Relaxed structures from a DFT study of the aqueous half-reaction [MoF(OH)3(H2O)2] + e⁻ ⇌ [MoF(OH)3(H2O)2]⁻

They can include metastable forms and fragments. Learned potentials proposed many of the starting structures.

A dissolved species (1 F, 7 H, 1 Mo and 5 O atoms, charge -1, quartet), relaxed in B3LYP-D4 in a continuum of water:
14
pbc="F F F"
Mo 0.335 0.209 0.275
F 1 0.504 2.18
O -1.127 1.706 0.483
O 1.595 -1.443 -0.053
O -1.157 -1.289 1.109
O 1.743 1.487 -0.524
O -0.493 -0.132 -1.786
H -1.461 -0.104 -1.865
H -1.092 2.17 1.333
H 1.445 2.408 -0.503
H -2.089 -1.119 0.896
H -0.223 -0.974 -2.189
H 2.521 -1.209 -0.214
H -0.998 -2.214 0.857

A dissolved species (1 F, 5 H, 1 Mo and 4 O atoms, charge -1, quartet), relaxed in B3LYP-D4 in a continuum of water:
11
pbc="F F F"
Mo -0.249 -0.227 0.604
F -2.224 -0.435 1.206
O 0.311 -1.382 2.143
O 1.751 0.132 0.184
O -0.916 1.594 -0.658
O -0.663 -1.164 -1.134
H 1.261 -1.576 2.176
H 1.901 0.654 -0.617
H -0.994 1.348 -1.596
H -0.31 2.353 -0.639
H 0.134 -1.297 -1.67

A dissolved species (1 F, 7 H, 1 Mo and 5 O atoms, charge -1, quartet), relaxed in B3LYP-D4 in a continuum of water:
14
pbc="F F F"
Mo -0.229 -0.541 -0.321
F 0.471 -2.22 -1.244
O -0.324 -1.501 1.558
O -0.118 0.599 -2.097
O -0.963 1.309 0.701
O -2.172 -1.085 -0.747
O 1.914 0.026 0.13
H 0.541 -1.572 1.987
H 0.773 0.936 -2.272
H -0.737 1.387 1.643
H -0.692 2.148 0.293
H -2.82 -0.447 -0.415
H 2.226 0.843 -0.291
H 2.131 0.12 1.073

A dissolved species (1 F, 7 H, 1 Mo and 5 O atoms, charge -1, quartet), relaxed in B3LYP-D4 in a continuum of water:
14
pbc="F F F"
Mo -0.206 0.086 -0.378
F -1.371 -1.59 -0.784
O 0.907 1.765 0.17
O -1.327 0.28 1.6
O -1.643 1.293 -1.233
O 0.915 -0.182 -2.088
O 1.305 -1.26 0.663
H 1.766 -1.871 0.063
H -1.405 -0.536 2.121
H 1.827 1.559 0.387
H -1.307 2.18 -1.432
H 0.524 -0.845 -2.676
H 0.957 -1.816 1.38
H -0.942 0.936 2.206

A dissolved species (1 F, 7 H, 1 Mo and 5 O atoms, charge -1, quartet), relaxed in B3LYP-D4 in a continuum of water:
14
pbc="F F F"
Mo -0.161 0.58 -0.035
F -0.752 2.167 1.098
O -0.549 1.516 -1.829
O 0.282 -0.507 1.913
O 0.564 -1.209 -1.189
O 1.814 1.309 0.025
O -2.092 -0.264 -0.063
H -1.484 1.445 -2.073
H 0.137 -1.467 1.898
H 1.194 -0.388 2.227
H 1.219 -1.756 -0.725
H -0.146 -1.821 -1.447
H 2.405 0.887 -0.616
H -2.431 -0.49 0.815

A dissolved species with 12 outer waters (1 F, 31 H, 1 Mo and 17 O atoms, charge -1, quartet), relaxed in B3LYP-D4 in a continuum of water:
50
pbc="F F F"
Mo 0.569 0.796 -0.179
F 1.946 0.726 1.34
O -0.514 2.384 0.726
O 1.487 -0.887 -1.097
O -0.701 -0.655 0.945
O 1.785 2.019 -1.34
O -0.925 1.006 -1.773
H -1.835 1.169 -1.436
H -0.433 2.401 1.692
H 1.651 2.964 -1.146
H -1.595 -0.823 0.521
H -0.928 0.259 -2.406
H 2.413 -0.691 -1.322
H -0.239 -1.531 0.952
O 1.448 1.394 -3.949
H 1.547 1.671 -2.993
H 0.876 2.068 -4.344
O 0.628 4.564 -0.299
H 0.145 3.786 0.109
H 0.012 4.924 -0.954
O -2.949 1.798 -0.126
H -2.093 2.12 0.298
H -3.468 2.586 -0.34
O 1.479 -2.749 3.336
H 1.357 -2.788 2.361
H 1.578 -1.785 3.531
O 0.119 -1.055 -3.35
H 0.667 -1.099 -2.505
H 0.497 -0.265 -3.795
O 4.061 0.663 -1.599
H 4.294 0.694 -2.538
H 3.269 1.266 -1.512
O -1.298 -0.207 3.653
H -1.328 -1.141 3.963
H -1.157 -0.293 2.685
O -1.048 -2.899 4.391
H -1.59 -3.486 3.843
H -0.139 -2.943 3.996
O 1.509 -0.015 3.834
H 1.698 0.297 2.914
H 0.528 0.019 3.894
O -3.078 -0.996 -0.179
H -2.878 -1.289 -1.101
H -3.255 -0.034 -0.234
O 0.967 -2.776 0.596
H 1.277 -2.128 -0.123
H 0.626 -3.558 0.137
O -2.406 -2.002 -2.678
H -3.038 -1.809 -3.387
H -1.54 -1.672 -3.011

A dissolved species with 12 outer waters (1 F, 31 H, 1 Mo and 17 O atoms, charge -1, quartet), relaxed in B3LYP-D4 in a continuum of water:
50
pbc="F F F"
Mo 0.033 0.347 0.927
F 0.767 1.114 2.722
O -1.222 2.034 0.741
O 1.221 -1.403 1.122
O -1.596 -0.728 2.016
O 1.493 1.323 -0.2
O -0.879 -0.54 -0.824
H -1.523 0.073 -1.259
H -1.611 2.305 1.587
H 1.307 2.276 -0.254
H -2.467 -0.541 1.575
H -0.303 -0.975 -1.51
H 1.749 -1.379 1.94
H -1.444 -1.694 1.892
O -3.91 -0.163 0.682
H -4.375 -0.968 0.405
H -3.639 0.269 -0.15
O -1.382 2.274 3.869
H -1.987 1.541 4.056
H -0.574 1.839 3.512
O 2.513 -0.641 3.706
H 2.101 -1.102 4.452
H 1.865 0.058 3.451
O 0.687 -1.926 -2.493
H 1.54 -1.94 -1.983
H 0.226 -2.755 -2.217
O 0 3.956 -0.661
H -0.484 3.303 -0.082
H -0.248 3.677 -1.565
O 2.871 -1.93 -0.871
H 2.264 -1.766 -0.086
H 3.385 -1.094 -0.924
O -0.7 -4.053 -1.39
H -0.27 -4.92 -1.442
H -0.678 -3.813 -0.429
O -0.83 2.702 -3.128
H -0.085 2.042 -3.137
H -0.893 3.049 -4.029
O 1.231 0.967 -2.864
H 0.981 0.038 -3.005
H 1.331 1.046 -1.872
O 4.009 0.636 -0.63
H 3.074 0.956 -0.447
H 4.267 1.076 -1.453
O -0.621 -3.214 1.241
H 0.187 -2.594 1.219
H -0.414 -3.904 1.888
O -2.624 1.442 -1.399
H -2.179 1.788 -0.567
H -2.164 1.912 -2.129
